Relaxed structures from a DFT study of Bi on Ir's site at the coherent twin boundary on (111) in Ir (Fm-3m)

They can include metastable forms and reference structures, such as a clean host or a free molecule. Learned potentials proposed many of the starting structures, and made any amorphous part.

A guest at one site (BiIr191), relaxed in r2SCAN:
192
Lattice="8.1569 -4.7094 0 0 9.4187 0 0 0 35.5277" pbc="T T T"
Ir 5.438 -3.14 2.197
Ir 1.359 -0.784 2.195
Ir 4.079 -0.784 2.195
Ir 6.799 -0.786 2.204
Ir 0.001 1.569 2.195
Ir 2.719 1.57 2.203
Ir 5.437 1.569 2.195
Ir 1.36 3.924 2.195
Ir 4.078 3.924 2.195
Ir 6.796 3.923 2.204
Ir 0 6.279 2.197
Ir 2.719 6.281 2.204
Ir 6.8 -3.92 4.422
Ir 5.433 -1.57 4.422
Ir 8.141 -1.561 4.399
Ir 1.357 0.784 4.419
Ir 4.08 0.784 4.419
Ir 6.795 0.79 4.422
Ir 2.719 3.142 4.419
Ir 5.454 3.149 4.399
Ir 1.357 5.49 4.422
Ir 4.081 5.49 4.422
Ir 0.005 7.849 4.422
Ir 2.719 7.83 4.399
Ir 6.793 -2.352 6.629
Ir 0.006 0.003 6.641
Ir 2.719 -0.039 6.588
Ir 5.432 0.003 6.641
Ir 8.152 0.003 6.629
Ir 1.325 2.374 6.588
Ir 4.112 2.374 6.588
Ir 6.802 2.357 6.629
Ir 2.719 4.703 6.641
Ir 5.442 4.712 6.629
Ir 1.359 7.059 6.629
Ir 4.079 7.059 6.629
Ir 5.438 -3.14 8.878
Ir 8.088 -3.145 8.878
Ir 4.118 -0.842 8.878
Ir 6.806 -0.79 8.878
Bi 2.719 1.57 8.878
Ir 5.507 1.564 8.878
Ir 6.789 3.92 8.878
Ir 1.33 3.987 8.878
Ir 4.108 3.987 8.878
Ir 0 6.279 8.878
Ir 2.719 6.289 8.878
Ir 1.32 8.577 8.878
Ir 6.793 -2.352 11.128
Ir 0.006 0.003 11.116
Ir 5.432 0.003 11.116
Ir 8.152 0.003 11.128
Ir 6.802 2.357 11.128
Ir 2.719 4.703 11.116
Ir 5.442 4.712 11.128
Ir 1.359 7.059 11.128
Ir 4.079 7.059 11.128
Ir 2.719 -0.039 11.169
Ir 1.325 2.374 11.169
Ir 4.112 2.374 11.169
Ir 6.8 -3.92 13.335
Ir 5.433 -1.57 13.335
Ir 1.357 0.784 13.338
Ir 4.08 0.784 13.338
Ir 6.795 0.79 13.335
Ir 2.719 3.142 13.338
Ir 1.357 5.49 13.335
Ir 4.081 5.49 13.335
Ir 0.005 7.849 13.335
Ir 8.141 -1.561 13.358
Ir 5.454 3.149 13.358
Ir 2.719 7.83 13.358
Ir 5.438 -3.14 15.56
Ir 1.359 -0.784 15.562
Ir 4.079 -0.784 15.562
Ir 6.799 -0.786 15.553
Ir 0.001 1.569 15.562
Ir 2.719 1.57 15.554
Ir 5.437 1.569 15.562
Ir 1.36 3.924 15.562
Ir 4.078 3.924 15.562
Ir 6.796 3.923 15.553
Ir 0 6.279 15.56
Ir 2.719 6.281 15.553
Ir 6.796 -2.354 17.777
Ir 2.719 0 17.774
Ir 5.439 0 17.774
Ir 8.155 0.001 17.777
Ir 1.36 2.355 17.774
Ir 4.078 2.355 17.774
Ir 6.799 2.356 17.777
Ir 2.719 4.71 17.774
Ir 5.44 4.71 17.777
Ir 8.156 4.709 17.774
Ir 1.36 7.062 17.777
Ir 4.078 7.062 17.777
Ir 6.798 -3.924 19.991
Ir 2.719 -1.569 19.992
Ir 5.438 -1.57 19.991
Ir 1.361 0.786 19.993
Ir 4.077 0.786 19.993
Ir 6.797 0.785 19.991
Ir 0 3.139 19.992
Ir 2.719 3.138 19.993
Ir 5.438 3.139 19.992
Ir 1.359 5.494 19.991
Ir 4.079 5.494 19.991
Ir 0 7.849 19.991
Ir 5.438 -3.14 22.212
Ir 1.359 -0.785 22.212
Ir 4.079 -0.785 22.212
Ir 6.797 -0.785 22.211
Ir 0 1.57 22.212
Ir 2.719 1.57 22.212
Ir 5.438 1.57 22.212
Ir 1.359 3.925 22.212
Ir 4.079 3.925 22.212
Ir 6.798 3.925 22.211
Ir 0 6.279 22.212
Ir 2.719 6.278 22.211
Ir 4.078 -2.355 24.417
Ir 6.798 -2.354 24.417
Ir -0.001 0 24.417
Ir 2.719 0 24.416
Ir 5.439 0 24.417
Ir 1.36 2.355 24.416
Ir 4.078 2.355 24.416
Ir 6.797 2.355 24.417
Ir 0 4.709 24.417
Ir 2.719 4.71 24.417
Ir 5.438 4.709 24.417
Ir 1.36 7.064 24.417
Ir 6.797 -3.924 26.642
Ir 2.719 -1.57 26.642
Ir 5.438 -1.57 26.642
Ir 1.36 0.785 26.642
Ir 4.078 0.785 26.642
Ir 6.798 0.785 26.642
Ir 0 3.139 26.642
Ir 2.719 3.139 26.642
Ir 5.438 3.139 26.642
Ir 1.359 5.494 26.642
Ir 4.079 5.494 26.642
Ir 0 7.849 26.642
Ir 4.078 -2.355 28.868
Ir 6.798 -2.354 28.868
Ir -0.001 0 28.867
Ir 2.719 0 28.868
Ir 5.439 0 28.867
Ir 1.36 2.355 28.868
Ir 4.078 2.355 28.868
Ir 6.797 2.355 28.868
Ir 0 4.709 28.868
Ir 2.719 4.71 28.867
Ir 5.438 4.709 28.868
Ir 1.36 7.064 28.868
Ir 5.438 -3.14 31.072
Ir 1.359 -0.785 31.073
Ir 4.079 -0.785 31.073
Ir 6.797 -0.785 31.074
Ir 0 1.57 31.073
Ir 2.719 1.57 31.073
Ir 5.438 1.57 31.073
Ir 1.359 3.925 31.073
Ir 4.079 3.925 31.073
Ir 6.798 3.925 31.074
Ir 0 6.279 31.072
Ir 2.719 6.278 31.074
Ir 6.798 -3.924 33.293
Ir 2.719 -1.569 33.292
Ir 5.438 -1.57 33.293
Ir 1.361 0.786 33.291
Ir 4.077 0.786 33.291
Ir 6.797 0.785 33.293
Ir 0 3.139 33.292
Ir 2.719 3.138 33.291
Ir 5.438 3.139 33.292
Ir 1.359 5.494 33.293
Ir 4.079 5.494 33.293
Ir 0 7.849 33.293
Ir 6.796 -2.354 35.507
Ir 2.719 0 35.51
Ir 5.439 0 35.511
Ir 8.155 0.001 35.507
Ir 1.36 2.355 35.51
Ir 4.078 2.355 35.51
Ir 6.799 2.356 35.507
Ir 2.719 4.71 35.511
Ir 5.44 4.71 35.507
Ir 8.156 4.709 35.511
Ir 1.36 7.062 35.507
Ir 4.078 7.062 35.507

A guest at one site (BiIr191), relaxed in r2SCAN:
192
Lattice="8.1569 -4.7094 0 0 9.4187 0 0 0 35.5277" pbc="T T T"
Ir 5.425 -3.132 2.178
Ir 1.362 -0.786 2.193
Ir 4.076 -0.781 2.201
Ir 6.795 -0.788 2.201
Ir 0 1.572 2.193
Ir 2.732 1.577 2.178
Ir 5.442 1.57 2.201
Ir 1.361 3.921 2.201
Ir 4.081 3.928 2.201
Ir 6.795 3.923 2.193
Ir 0 6.264 2.178
Ir 2.715 6.279 2.201
Ir 6.762 -3.904 4.368
Ir 2.713 -1.566 4.433
Ir 5.432 -1.566 4.422
Ir 1.395 0.805 4.368
Ir 4.085 0.788 4.422
Ir 6.797 0.778 4.422
Ir 0 3.133 4.433
Ir 2.725 3.144 4.422
Ir 5.444 3.143 4.433
Ir 1.36 5.487 4.422
Ir 4.072 5.497 4.422
Ir 0 7.808 4.368
Ir 4.079 -2.355 6.647
Ir 6.767 -2.304 6.646
Ir 2.778 0.001 6.646
Ir 5.438 0 6.643
Ir 6.769 2.303 6.646
Ir 1.39 2.405 6.646
Ir 4.078 2.354 6.647
Ir 0 4.71 6.647
Ir 2.719 4.709 6.643
Ir 5.379 4.71 6.646
Ir 1.388 7.012 6.646
Bi 0 0 6.673
Ir 5.448 -3.146 8.888
Ir 4.084 -0.782 8.891
Ir 6.792 -0.781 8.891
Ir 2.708 1.564 8.888
Ir 5.438 1.563 8.891
Ir 1.365 3.928 8.891
Ir 4.073 3.927 8.891
Ir 0 6.291 8.888
Ir 2.719 6.273 8.891
Ir 1.41 -0.814 8.951
Ir 0 1.628 8.951
Ir 6.747 3.896 8.951
Ir 4.078 -2.355 11.128
Ir 6.789 -2.352 11.137
Ir 0 0 11.12
Ir 2.726 0.006 11.137
Ir 5.438 0 11.126
Ir 6.799 2.346 11.137
Ir 1.368 2.357 11.137
Ir 4.079 2.355 11.128
Ir 0 4.709 11.128
Ir 2.719 4.709 11.126
Ir 5.431 4.716 11.137
Ir 1.357 7.055 11.137
Ir 6.797 -3.924 13.333
Ir 2.722 -1.571 13.336
Ir 5.437 -1.569 13.336
Ir 1.359 0.785 13.333
Ir 4.079 0.785 13.336
Ir 6.797 0.784 13.336
Ir 0 3.143 13.336
Ir 2.719 3.14 13.336
Ir 5.435 3.138 13.336
Ir 1.36 5.494 13.336
Ir 4.078 5.494 13.336
Ir 0 7.849 13.333
Ir 5.437 -3.139 15.556
Ir 1.359 -0.785 15.553
Ir 4.078 -0.784 15.557
Ir 6.797 -0.786 15.557
Ir 0 1.57 15.553
Ir 2.72 1.57 15.556
Ir 5.439 1.569 15.557
Ir 1.36 3.924 15.557
Ir 4.079 3.925 15.557
Ir 6.797 3.924 15.553
Ir 0 6.278 15.556
Ir 2.718 6.279 15.557
Ir 4.079 -2.355 17.771
Ir 6.797 -2.356 17.773
Ir 0 0 17.772
Ir 2.718 0 17.773
Ir 5.438 0 17.771
Ir 1.359 2.354 17.773
Ir 4.078 2.354 17.771
Ir 6.798 2.355 17.773
Ir 0 4.71 17.771
Ir 2.719 4.709 17.771
Ir 5.439 4.71 17.773
Ir 1.359 7.065 17.773
Ir 6.797 -3.924 19.988
Ir 2.719 -1.57 19.988
Ir 5.438 -1.569 19.989
Ir 1.36 0.785 19.988
Ir 4.079 0.785 19.989
Ir 6.797 0.785 19.989
Ir 0 3.14 19.988
Ir 2.719 3.14 19.989
Ir 5.438 3.139 19.988
Ir 1.36 5.494 19.989
Ir 4.078 5.494 19.989
Ir 0 7.849 19.988
Ir 5.438 -3.14 22.208
Ir 1.359 -0.784 22.209
Ir 4.079 -0.785 22.208
Ir 6.797 -0.785 22.208
Ir 0 1.569 22.209
Ir 2.719 1.57 22.208
Ir 5.438 1.57 22.208
Ir 1.359 3.925 22.208
Ir 4.078 3.924 22.208
Ir 6.798 3.925 22.209
Ir 0 6.279 22.208
Ir 2.719 6.279 22.208
Ir 4.078 -2.355 24.413
Ir 6.797 -2.354 24.413
Ir 0 0 24.413
Ir 2.719 0 24.413
Ir 5.438 0 24.414
Ir 1.36 2.355 24.413
Ir 4.078 2.355 24.413
Ir 6.797 2.354 24.413
Ir 0 4.709 24.413
Ir 2.719 4.709 24.414
Ir 5.438 4.709 24.413
Ir 1.36 7.064 24.413
Ir 6.798 -3.925 26.639
Ir 2.719 -1.57 26.639
Ir 5.438 -1.57 26.639
Ir 1.359 0.785 26.639
Ir 4.078 0.785 26.639
Ir 6.798 0.785 26.639
Ir 0 3.14 26.639
Ir 2.719 3.139 26.639
Ir 5.437 3.139 26.639
Ir 1.359 5.494 26.639
Ir 4.079 5.495 26.639
Ir 0 7.85 26.639
Ir 4.078 -2.354 28.865
Ir 6.797 -2.354 28.864
Ir 0 0 28.864
Ir 2.72 0 28.864
Ir 5.438 0 28.864
Ir 1.36 2.355 28.864
Ir 4.079 2.355 28.865
Ir 6.797 2.354 28.864
Ir 0 4.708 28.865
Ir 2.719 4.709 28.864
Ir 5.437 4.709 28.864
Ir 1.36 7.064 28.864
Ir 5.438 -3.14 31.069
Ir 1.358 -0.784 31.067
Ir 4.078 -0.785 31.071
Ir 6.797 -0.785 31.071
Ir 0 1.568 31.067
Ir 2.719 1.57 31.069
Ir 5.438 1.57 31.071
Ir 1.36 3.924 31.071
Ir 4.079 3.925 31.071
Ir 6.799 3.925 31.067
Ir 0 6.279 31.069
Ir 2.719 6.279 31.071
Ir 6.798 -3.925 33.289
Ir 2.72 -1.57 33.291
Ir 5.436 -1.569 33.288
Ir 1.359 0.785 33.289
Ir 4.08 0.786 33.288
Ir 6.798 0.783 33.288
Ir 0 3.14 33.291
Ir 2.721 3.14 33.288
Ir 5.437 3.139 33.291
Ir 1.359 5.493 33.288
Ir 4.077 5.496 33.288
Ir 0 7.849 33.289
Ir 4.08 -2.355 35.513
Ir 6.798 -2.354 35.502
Ir 0 0 35.508
Ir 2.719 -0.001 35.502
Ir 5.438 0 35.506
Ir 1.359 2.355 35.502
Ir 4.077 2.354 35.513
Ir 6.796 2.355 35.502
Ir 0 4.711 35.513
Ir 2.719 4.709 35.506
Ir 5.438 4.708 35.502
Ir 1.36 7.064 35.502

A guest at one site (BiIr191), relaxed in r2SCAN:
192
Lattice="8.1569 -4.7094 0 0 9.4187 0 0 0 35.5277" pbc="T T T"
Ir 8.122 -3.119 2.143
Ir 2.754 1.59 2.143
Ir 1.359 8.593 2.143
Ir 4.074 -0.782 2.21
Ir 6.793 -0.781 2.203
Ir 5.443 1.572 2.203
Ir 8.156 1.564 2.203
Ir 1.359 3.919 2.21
Ir 4.083 3.928 2.203
Ir 6.802 3.927 2.21
Ir 2.72 6.274 2.203
Ir 5.432 6.281 2.203
Ir 5.437 -1.57 4.441
Ir 8.127 -1.519 4.44
Bi 1.359 0.785 4.43
Ir 4.138 0.785 4.44
Ir 6.797 0.785 4.441
Ir 5.438 3.14 4.441
Ir 8.127 3.088 4.44
Ir 2.749 3.191 4.44
Ir 1.359 5.494 4.441
Ir 4.078 5.494 4.441
Ir 6.738 5.494 4.44
Ir 2.748 7.798 4.44
Ir 6.803 -2.358 6.654
Ir 2.75 -0.018 6.721
Ir 5.444 -0.003 6.662
Ir 8.156 0.007 6.662
Ir 1.359 2.39 6.721
Ir 4.073 2.352 6.654
Ir 6.792 2.35 6.662
Ir 2.72 4.716 6.662
Ir 5.431 4.707 6.662
Ir 8.126 4.692 6.721
Ir 1.359 7.07 6.654
Ir 4.084 7.06 6.662
Ir 8.153 -3.137 8.904
Ir 4.088 -0.791 8.918
Ir 6.803 -0.784 8.891
Ir 2.723 1.572 8.904
Ir 5.436 1.565 8.891
Ir 8.153 1.574 8.891
Ir 1.359 3.936 8.918
Ir 4.073 3.925 8.891
Ir 6.788 3.919 8.918
Ir 2.722 6.283 8.891
Ir 5.44 6.274 8.891
Ir 1.359 8.629 8.904
Ir 4.081 -2.355 11.125
Ir 6.797 -2.355 11.124
Ir 2.72 -0.001 11.127
Ir 5.44 -0.002 11.125
Ir 1.359 2.356 11.127
Ir 4.079 2.355 11.124
Ir 6.794 2.354 11.125
Ir 0.001 4.712 11.125
Ir 2.718 4.712 11.125
Ir 5.436 4.707 11.125
Ir 8.156 4.709 11.127
Ir 1.359 7.064 11.124
Ir 6.797 -3.924 13.332
Ir 5.438 -1.57 13.332
Ir 8.156 -1.569 13.332
Ir 1.359 0.785 13.331
Ir 4.079 0.785 13.332
Ir 6.797 0.785 13.328
Ir 2.72 3.14 13.332
Ir 5.438 3.14 13.332
Ir 1.359 5.494 13.332
Ir 4.078 5.494 13.328
Ir 0 7.848 13.332
Ir 2.719 7.848 13.332
Ir 5.439 -3.139 15.552
Ir 1.359 -0.785 15.55
Ir 4.079 -0.785 15.551
Ir 6.797 -0.786 15.552
Ir 0 1.57 15.55
Ir 2.719 1.57 15.55
Ir 5.437 1.57 15.552
Ir 1.359 3.925 15.551
Ir 4.079 3.924 15.552
Ir 6.797 3.924 15.551
Ir 0.001 6.28 15.552
Ir 2.718 6.28 15.552
Ir 4.079 -2.355 17.768
Ir 6.797 -2.355 17.768
Ir 0 0 17.767
Ir 2.719 0 17.767
Ir 5.438 0 17.768
Ir 1.359 2.355 17.767
Ir 4.079 2.355 17.768
Ir 6.797 2.355 17.768
Ir 0 4.71 17.768
Ir 2.719 4.71 17.768
Ir 5.438 4.709 17.768
Ir 1.359 7.064 17.768
Ir 6.798 -3.924 19.984
Ir 2.719 -1.57 19.984
Ir 5.438 -1.57 19.985
Ir 1.359 0.785 19.985
Ir 4.078 0.785 19.984
Ir 6.797 0.785 19.984
Ir 0 3.139 19.984
Ir 2.719 3.139 19.984
Ir 5.438 3.14 19.985
Ir 1.359 5.494 19.985
Ir 4.078 5.494 19.984
Ir 0 7.849 19.984
Ir 5.438 -3.14 22.204
Ir 1.359 -0.785 22.204
Ir 4.079 -0.785 22.204
Ir 6.797 -0.785 22.204
Ir 0 1.57 22.204
Ir 2.719 1.57 22.204
Ir 5.438 1.57 22.204
Ir 1.359 3.925 22.204
Ir 4.078 3.924 22.204
Ir 6.797 3.924 22.204
Ir 0 6.279 22.204
Ir 2.719 6.279 22.204
Ir 4.079 -2.355 24.41
Ir 6.797 -2.354 24.409
Ir 0.001 0 24.409
Ir 2.718 0 24.409
Ir 5.438 0 24.41
Ir 1.359 2.354 24.409
Ir 4.079 2.355 24.409
Ir 6.797 2.355 24.41
Ir 0 4.709 24.41
Ir 2.719 4.709 24.41
Ir 5.438 4.709 24.41
Ir 1.359 7.063 24.409
Ir 6.797 -3.924 26.635
Ir 2.719 -1.57 26.635
Ir 5.437 -1.57 26.637
Ir 1.359 0.785 26.635
Ir 4.079 0.785 26.635
Ir 6.797 0.785 26.634
Ir -0.001 3.14 26.635
Ir 2.719 3.14 26.635
Ir 5.438 3.14 26.637
Ir 1.359 5.494 26.637
Ir 4.078 5.494 26.634
Ir 0 7.848 26.635
Ir 4.078 -2.354 28.862
Ir 6.797 -2.355 28.86
Ir 0.001 0.001 28.859
Ir 2.718 0.001 28.859
Ir 5.437 0 28.862
Ir 1.359 2.353 28.859
Ir 4.078 2.355 28.86
Ir 6.798 2.355 28.862
Ir 0 4.709 28.862
Ir 2.719 4.709 28.862
Ir 5.438 4.709 28.862
Ir 1.359 7.064 28.86
Ir 5.436 -3.138 31.065
Ir 1.359 -0.785 31.066
Ir 4.079 -0.785 31.068
Ir 6.795 -0.784 31.065
Ir 0 1.57 31.066
Ir 2.719 1.57 31.066
Ir 5.439 1.571 31.065
Ir 1.359 3.925 31.068
Ir 4.08 3.925 31.065
Ir 6.797 3.924 31.068
Ir 0 6.277 31.065
Ir 2.719 6.277 31.065
Ir 6.797 -3.925 33.282
Ir 2.72 -1.57 33.282
Ir 5.439 -1.57 33.293
Ir 1.359 0.785 33.288
Ir 4.079 0.784 33.282
Ir 6.797 0.785 33.288
Ir 0 3.14 33.282
Ir 2.719 3.14 33.282
Ir 5.437 3.139 33.293
Ir 1.359 5.496 33.293
Ir 4.078 5.494 33.288
Ir -0.001 7.849 33.282
Ir 6.784 -2.347 35.486
Ir 2.722 -0.002 35.499
Ir 5.436 0.004 35.511
Ir 8.155 -0.003 35.511
Ir 1.359 2.358 35.499
Ir 4.092 2.363 35.486
Ir 6.801 2.354 35.511
Ir 2.721 4.706 35.511
Ir 5.44 4.713 35.511
Ir 8.154 4.708 35.499
Ir 1.359 7.048 35.486
Ir 4.075 7.064 35.511

A guest at one site (BiIr191), relaxed in r2SCAN:
192
Lattice="8.1569 -4.7094 0 0 9.4187 0 0 0 35.5277" pbc="T T T"
Ir 5.438 -3.14 2.216
Ir 8.096 -3.14 2.217
Ir 4.109 -0.837 2.217
Ir 6.798 -0.785 2.217
Bi 2.719 1.57 2.216
Ir 5.498 1.569 2.217
Ir 6.797 3.924 2.217
Ir 1.33 3.977 2.217
Ir 4.108 3.977 2.217
Ir 0 6.279 2.216
Ir 2.719 6.28 2.217
Ir 1.328 8.582 2.217
Ir 2.719 -1.563 4.446
Ir 0.006 3.136 4.446
Ir 5.432 3.136 4.446
Ir 5.443 -1.573 4.455
Ir 1.325 0.765 4.513
Ir 4.113 0.765 4.513
Ir 6.802 0.782 4.455
Ir 8.152 3.136 4.455
Ir 2.719 3.18 4.513
Ir 1.359 5.5 4.455
Ir 4.079 5.5 4.455
Ir 6.792 5.492 4.455
Ir 4.08 -2.351 6.662
Ir 6.799 -2.358 6.662
Ir 2.719 -0.003 6.675
Ir 5.453 -0.009 6.687
Ir 1.357 2.356 6.675
Ir 4.081 2.356 6.675
Ir 6.795 2.351 6.662
Ir 0.004 4.709 6.662
Ir 2.719 4.727 6.687
Ir 5.434 4.709 6.662
Ir 8.141 4.7 6.687
Ir 1.357 7.067 6.662
Ir 5.438 -3.14 8.893
Ir 8.156 -3.14 8.9
Ir 4.079 -0.786 8.9
Ir 6.795 -0.784 8.889
Ir 2.719 1.57 8.893
Ir 5.439 1.57 8.9
Ir 1.359 3.926 8.9
Ir 4.079 3.926 8.9
Ir 6.799 3.926 8.889
Ir 0 6.279 8.893
Ir 2.719 6.277 8.889
Ir 1.359 8.633 8.9
Ir 6.797 -2.353 11.12
Ir -0.001 0 11.124
Ir 2.719 0 11.121
Ir 5.439 0 11.124
Ir 8.155 0 11.12
Ir 1.359 2.355 11.121
Ir 4.079 2.355 11.121
Ir 6.798 2.356 11.12
Ir 2.719 4.71 11.124
Ir 5.44 4.709 11.12
Ir 1.36 7.063 11.12
Ir 4.077 7.063 11.12
Ir 6.797 -3.925 13.328
Ir 2.719 -1.57 13.326
Ir 5.439 -1.57 13.328
Ir 1.359 0.785 13.327
Ir 4.079 0.785 13.327
Ir 6.798 0.784 13.328
Ir 0 3.14 13.326
Ir 2.719 3.14 13.327
Ir 5.438 3.14 13.326
Ir 1.36 5.495 13.328
Ir 4.078 5.495 13.328
Ir -0.001 7.849 13.328
Ir 5.438 -3.14 15.547
Ir 1.36 -0.785 15.547
Ir 4.078 -0.785 15.547
Ir 6.797 -0.785 15.546
Ir 0 1.57 15.547
Ir 2.719 1.57 15.546
Ir 5.438 1.57 15.547
Ir 1.359 3.924 15.547
Ir 4.079 3.924 15.547
Ir 6.798 3.925 15.546
Ir 0 6.279 15.547
Ir 2.719 6.279 15.546
Ir 4.078 -2.355 17.764
Ir 6.798 -2.354 17.764
Ir 0 0 17.764
Ir 2.719 0 17.764
Ir 5.438 0 17.764
Ir 1.36 2.355 17.764
Ir 4.078 2.355 17.764
Ir 6.797 2.355 17.764
Ir 0 4.709 17.764
Ir 2.719 4.709 17.764
Ir 5.438 4.709 17.764
Ir 1.36 7.064 17.764
Ir 6.797 -3.925 19.981
Ir 2.719 -1.57 19.981
Ir 5.438 -1.57 19.981
Ir 1.359 0.785 19.98
Ir 4.079 0.785 19.98
Ir 6.797 0.784 19.981
Ir 0 3.14 19.981
Ir 2.719 3.14 19.98
Ir 5.438 3.14 19.981
Ir 1.36 5.495 19.981
Ir 4.078 5.495 19.981
Ir 0 7.849 19.981
Ir 5.438 -3.14 22.201
Ir 1.36 -0.785 22.201
Ir 4.078 -0.785 22.201
Ir 6.797 -0.785 22.201
Ir 0 1.57 22.201
Ir 2.719 1.57 22.2
Ir 5.438 1.57 22.201
Ir 1.359 3.924 22.201
Ir 4.079 3.924 22.201
Ir 6.797 3.924 22.201
Ir 0 6.279 22.201
Ir 2.719 6.279 22.201
Ir 4.078 -2.355 24.406
Ir 6.797 -2.355 24.406
Ir 0 0 24.406
Ir 2.719 0 24.405
Ir 5.438 0 24.406
Ir 1.36 2.355 24.405
Ir 4.078 2.355 24.405
Ir 6.798 2.355 24.406
Ir 0 4.709 24.406
Ir 2.719 4.71 24.406
Ir 5.438 4.709 24.406
Ir 1.359 7.064 24.406
Ir 6.798 -3.924 26.633
Ir 2.719 -1.569 26.632
Ir 5.438 -1.57 26.633
Ir 1.36 0.785 26.63
Ir 4.078 0.785 26.63
Ir 6.797 0.785 26.633
Ir 0.001 3.139 26.632
Ir 2.719 3.139 26.63
Ir 5.437 3.139 26.632
Ir 1.359 5.494 26.633
Ir 4.078 5.494 26.633
Ir 0 7.849 26.633
Ir 6.796 -2.354 28.857
Ir 2.719 0 28.857
Ir 5.439 -0.001 28.86
Ir 8.155 0.001 28.857
Ir 1.36 2.355 28.857
Ir 4.078 2.355 28.857
Ir 6.799 2.356 28.857
Ir 2.719 4.711 28.86
Ir 5.44 4.71 28.857
Ir 8.155 4.709 28.86
Ir 1.36 7.062 28.857
Ir 4.078 7.062 28.857
Ir 5.438 -3.14 31.065
Ir 1.359 -0.785 31.059
Ir 4.079 -0.785 31.059
Ir 6.799 -0.786 31.07
Ir 0 1.569 31.059
Ir 2.719 1.57 31.064
Ir 5.438 1.569 31.059
Ir 1.36 3.925 31.059
Ir 4.078 3.925 31.059
Ir 6.796 3.924 31.07
Ir 0 6.279 31.065
Ir 2.719 6.281 31.07
Ir 6.799 -3.921 33.29
Ir 5.434 -1.57 33.29
Ir 8.144 -1.562 33.266
Ir 1.357 0.784 33.28
Ir 4.081 0.784 33.28
Ir 6.795 0.788 33.29
Ir 2.719 3.142 33.28
Ir 5.451 3.147 33.266
Ir 1.357 5.491 33.29
Ir 4.08 5.491 33.29
Ir 0.004 7.849 33.29
Ir 2.719 7.834 33.266
Ir 6.792 -2.352 35.51
Ir 0.006 0.003 35.518
Ir 2.719 -0.04 35.452
Ir 5.432 0.003 35.518
Ir 8.152 0.004 35.51
Ir 1.325 2.375 35.452
Ir 4.113 2.375 35.452
Ir 6.803 2.357 35.51
Ir 2.719 4.703 35.518
Ir 5.443 4.713 35.51
Ir 1.359 7.058 35.51
Ir 4.079 7.058 35.51
